Relaxed structures from a DFT study of ZnEt2 adsorbed on fluorinated rutile SnO2(110), with 4.7 terminal F and 4.7 bridging F per nm²

They can include metastable forms and reference structures, such as a clean host or a free molecule. Learned potentials proposed many of the starting structures, and made any amorphous part.

A slab (C4F24H10O84Sn48Zn), relaxed in r2SCAN+rVV10 with the first 78 atoms held:
171
Lattice="11.7086 0 0 4.0184 10.9974 0 0 0 38" pbc="T T F"
F 2.622 1.834 5.001
F 5.241 3.667 5.001
F 7.865 5.499 5.001
F 10.487 7.33 5.001
F 13.108 9.16 5.001
F 4.019 10.996 5
F 7.162 0.92 5.77
F 9.783 2.751 5.77
F 12.404 4.586 5.769
F 3.317 6.419 5.77
F 5.939 8.251 5.77
F 8.559 10.085 5.769
Sn 11.705 0.003 6.897
Sn 2.618 1.837 6.897
Sn 5.239 3.67 6.898
Sn 7.86 5.502 6.898
Sn 10.481 7.336 6.897
Sn 13.102 9.168 6.897
O 9.626 0.186 7.003
O 4.697 1.655 7.011
O 12.247 2.019 7.004
O 7.318 3.487 7.01
O 3.159 3.853 7.006
O 9.939 5.321 7.011
O 5.781 5.686 7.006
O 12.559 7.154 7.012
O 8.402 7.519 7.005
O 3.473 8.987 7.01
O 11.023 9.352 7.005
O 6.094 10.82 7.011
Sn 5.851 0.004 7.1
Sn 8.472 1.837 7.101
Sn 11.093 3.67 7.098
Sn 13.714 5.503 7.1
Sn 4.627 7.336 7.1
Sn 7.248 9.169 7.099
O 7.161 0.921 8.353
O 9.782 2.755 8.352
O 12.402 4.587 8.352
O 3.316 6.42 8.352
O 5.937 8.254 8.352
O 8.558 10.087 8.352
O 11.704 0.006 8.982
O 2.617 1.838 8.983
O 5.239 3.671 8.984
O 7.86 5.503 8.984
O 10.481 7.336 8.983
O 13.102 9.17 8.983
Sn 1.308 0.92 10.277
Sn 3.929 2.753 10.277
Sn 6.55 4.586 10.278
Sn 9.171 6.419 10.278
Sn 11.792 8.252 10.277
Sn 14.413 10.085 10.277
O 9.217 0.771 10.363
Sn 7.162 0.921 10.416
O 5.106 1.071 10.364
O 11.839 2.604 10.364
Sn 9.783 2.753 10.415
O 7.727 2.903 10.363
O 2.751 4.437 10.364
Sn 12.404 4.586 10.414
O 10.348 4.736 10.364
O 5.373 6.27 10.362
Sn 3.317 6.42 10.415
O 12.969 6.569 10.362
O 7.994 8.103 10.363
Sn 5.938 8.252 10.415
O 3.882 8.402 10.363
O 10.614 9.936 10.362
Sn 8.559 10.085 10.415
O 6.503 10.235 10.362
O 11.706 0.004 11.594
O 2.618 1.837 11.595
O 5.239 3.671 11.595
O 7.86 5.504 11.595
O 10.482 7.336 11.595
O 13.102 9.169 11.594
O 7.167 0.925 12.458
O 9.789 2.758 12.466
O 12.404 4.588 12.467
O 3.316 6.421 12.468
O 5.932 8.249 12.466
O 8.553 10.082 12.458
Sn 11.706 0.005 13.63
Sn 2.617 1.838 13.628
Sn 5.239 3.672 13.628
Sn 7.86 5.504 13.631
Sn 10.48 7.335 13.627
Sn 13.103 9.17 13.626
Sn 5.85 0.005 13.745
O 9.65 0.156 13.711
O 4.675 1.687 13.708
O 12.271 1.986 13.717
O 7.296 3.521 13.713
O 3.185 3.818 13.721
O 9.915 5.354 13.718
O 5.805 5.653 13.719
O 12.535 7.189 13.722
O 8.424 7.486 13.711
O 3.45 9.021 13.718
O 11.045 9.32 13.709
O 6.072 10.852 13.713
Sn 8.479 1.843 13.765
Sn 11.095 3.672 13.784
Sn 13.714 5.504 13.78
Sn 4.625 7.335 13.785
Sn 7.242 9.165 13.766
O 7.157 0.918 15.068
O 9.777 2.75 15.099
O 12.403 4.587 15.095
O 3.317 6.42 15.095
O 5.944 8.258 15.1
O 8.564 10.087 15.07
O 11.707 0.005 15.719
O 2.625 1.823 15.715
O 5.251 3.658 15.714
O 7.86 5.506 15.72
O 10.465 7.349 15.714
O 13.095 9.187 15.711
Sn 3.923 2.762 16.948
Sn 11.797 8.245 16.938
Sn 1.305 0.925 16.962
Sn 6.547 4.591 16.961
Sn 9.171 6.418 16.965
Sn 14.415 10.084 16.958
O 9.219 0.731 17.124
Sn 7.161 0.927 17.112
O 5.084 1.097 17.117
O 11.859 2.571 17.096
O 7.691 2.923 17.122
O 2.774 4.407 17.086
O 10.322 4.768 17.099
O 5.396 6.241 17.097
O 12.945 6.602 17.081
O 8.03 8.088 17.127
O 3.861 8.438 17.093
O 10.636 9.91 17.128
Sn 8.558 10.086 17.116
O 6.502 10.277 17.131
Sn 9.785 2.756 17.176
Sn 12.404 4.588 17.172
Sn 3.315 6.421 17.172
Sn 5.935 8.252 17.177
F 11.702 0.005 18.31
F 2.625 1.84 18.31
F 5.236 3.663 18.308
F 7.858 5.504 18.311
F 10.486 7.353 18.311
F 13.092 9.165 18.304
F 7.057 0.862 19.1
F 9.744 2.715 19.088
F 12.402 4.59 19.08
F 3.31 6.431 19.081
F 5.972 8.281 19.088
F 8.683 10.144 19.112
H 11.532 8.613 20.343
H 3.987 1.759 20.394
Zn 10.131 10.631 20.456
H 13.127 10.65 20.512
H 5.514 2.583 20.763
C 4.7 1.993 21.185
C 11.511 9.342 21.157
C 12.816 10.065 21.379
H 13.615 9.34 21.578
C 5.19 0.76 21.894
H 4.172 2.644 21.896
H 11.09 8.888 22.052
H 4.413 0.084 22.249
H 12.766 10.739 22.235
H 5.958 0.924 22.646

A slab (C4F24H10O84Sn48Zn), relaxed in r2SCAN+rVV10 with the first 78 atoms held:
171
Lattice="11.7086 0 0 4.0184 10.9974 0 0 0 38" pbc="T T F"
F 2.622 1.834 5.001
F 5.241 3.667 5.001
F 7.865 5.499 5.001
F 10.487 7.33 5.001
F 13.108 9.16 5.001
F 4.019 10.996 5
F 7.162 0.92 5.77
F 9.783 2.751 5.77
F 12.404 4.586 5.769
F 3.317 6.419 5.77
F 5.939 8.251 5.77
F 8.559 10.085 5.769
Sn 11.705 0.003 6.897
Sn 2.618 1.837 6.897
Sn 5.239 3.67 6.898
Sn 7.86 5.502 6.898
Sn 10.481 7.336 6.897
Sn 13.102 9.168 6.897
O 9.626 0.186 7.003
O 4.697 1.655 7.011
O 12.247 2.019 7.004
O 7.318 3.487 7.01
O 3.159 3.853 7.006
O 9.939 5.321 7.011
O 5.781 5.686 7.006
O 12.559 7.154 7.012
O 8.402 7.519 7.005
O 3.473 8.987 7.01
O 11.023 9.352 7.005
O 6.094 10.82 7.011
Sn 5.851 0.004 7.1
Sn 8.472 1.837 7.101
Sn 11.093 3.67 7.098
Sn 13.714 5.503 7.1
Sn 4.627 7.336 7.1
Sn 7.248 9.169 7.099
O 7.161 0.921 8.353
O 9.782 2.755 8.352
O 12.402 4.587 8.352
O 3.316 6.42 8.352
O 5.937 8.254 8.352
O 8.558 10.087 8.352
O 11.704 0.006 8.982
O 2.617 1.838 8.983
O 5.239 3.671 8.984
O 7.86 5.503 8.984
O 10.481 7.336 8.983
O 13.102 9.17 8.983
Sn 1.308 0.92 10.277
Sn 3.929 2.753 10.277
Sn 6.55 4.586 10.278
Sn 9.171 6.419 10.278
Sn 11.792 8.252 10.277
Sn 14.413 10.085 10.277
O 9.217 0.771 10.363
Sn 7.162 0.921 10.416
O 5.106 1.071 10.364
O 11.839 2.604 10.364
Sn 9.783 2.753 10.415
O 7.727 2.903 10.363
O 2.751 4.437 10.364
Sn 12.404 4.586 10.414
O 10.348 4.736 10.364
O 5.373 6.27 10.362
Sn 3.317 6.42 10.415
O 12.969 6.569 10.362
O 7.994 8.103 10.363
Sn 5.938 8.252 10.415
O 3.882 8.402 10.363
O 10.614 9.936 10.362
Sn 8.559 10.085 10.415
O 6.503 10.235 10.362
O 11.706 0.004 11.594
O 2.618 1.837 11.595
O 5.239 3.671 11.595
O 7.86 5.504 11.595
O 10.482 7.336 11.595
O 13.102 9.169 11.594
O 7.156 0.917 12.456
O 9.789 2.758 12.456
O 12.411 4.592 12.466
O 3.317 6.42 12.468
O 5.937 8.252 12.468
O 8.552 10.08 12.465
Sn 11.707 0.005 13.628
Sn 2.617 1.838 13.631
Sn 5.238 3.67 13.628
Sn 7.861 5.505 13.629
Sn 10.481 7.336 13.631
Sn 13.102 9.168 13.627
O 9.649 0.156 13.707
O 4.674 1.687 13.712
Sn 8.473 1.838 13.74
O 12.27 1.988 13.712
O 7.296 3.52 13.708
O 3.183 3.819 13.719
O 9.917 5.353 13.711
O 5.806 5.651 13.722
O 12.537 7.188 13.719
O 8.426 7.485 13.718
O 3.448 9.022 13.721
O 11.045 9.319 13.712
O 6.071 10.853 13.718
Sn 11.101 3.676 13.764
Sn 13.717 5.505 13.785
Sn 4.627 7.336 13.781
Sn 7.245 9.167 13.785
Sn 9.861 10.996 13.762
O 7.166 0.925 15.06
O 9.778 2.751 15.066
O 12.398 4.583 15.099
O 3.316 6.42 15.096
O 5.938 8.253 15.097
O 8.564 10.089 15.098
O 11.699 0.02 15.716
O 2.615 1.838 15.721
O 5.247 3.655 15.715
O 7.873 5.492 15.716
O 10.482 7.333 15.721
O 13.091 9.182 15.715
Sn 6.545 4.594 16.946
Sn 14.418 10.079 16.946
Sn 1.308 0.919 16.965
Sn 3.927 2.757 16.96
Sn 9.169 6.422 16.965
Sn 11.794 8.25 16.96
O 9.236 0.746 17.117
Sn 7.158 0.919 17.098
O 5.1 1.11 17.114
O 11.841 2.565 17.124
Sn 9.784 2.755 17.11
O 7.709 2.93 17.119
O 2.773 4.404 17.096
O 10.312 4.753 17.125
O 5.395 6.238 17.086
O 12.945 6.602 17.097
O 8.018 8.072 17.1
O 3.859 8.435 17.087
O 10.649 9.918 17.113
O 6.482 10.269 17.1
Sn 12.407 4.589 17.176
Sn 3.318 6.421 17.174
Sn 5.937 8.252 17.174
Sn 8.556 10.084 17.175
F 11.688 0.008 18.314
F 2.62 1.838 18.311
F 5.256 3.665 18.313
F 7.857 5.486 18.315
F 10.482 7.339 18.311
F 13.102 9.188 18.313
F 7.238 0.974 19.079
F 9.689 2.689 19.105
F 12.369 4.562 19.087
F 3.316 6.418 19.082
F 5.94 8.253 19.082
F 8.609 10.12 19.087
Zn 8.473 1.842 20.494
H 7.302 3.953 20.635
H 5.485 2.146 20.698
H 14.032 10.982 20.674
H 11.689 9.948 20.777
C 9.279 0.246 21.444
C 7.253 3.182 21.41
C 5.894 2.573 21.614
C 12.24 10.202 21.683
H 5.189 3.345 21.951
H 12.706 9.275 22.045
H 9.773 0.619 22.338
H 7.759 3.507 22.316
H 5.905 1.794 22.377
H 11.521 10.515 22.441

The free adsorbate (C4H10Zn), relaxed in r2SCAN+rVV10:
15
C4H10Zn
Zn -0.268 -0.352 0.242
C -2.015 1.908 -0.377
C -1.549 0.995 0.764
H -2.741 2.651 -0.034
H -1.184 2.457 -0.824
H -2.493 1.343 -1.181
H -2.411 0.491 1.214
H -1.109 1.596 1.567
C 2.483 -1.295 -0.046
C 1.02 -1.689 -0.285
H 2.683 -1.094 1.009
H 3.174 -2.083 -0.358
H 2.756 -0.393 -0.599
H 0.864 -1.919 -1.344
H 0.791 -2.615 0.253
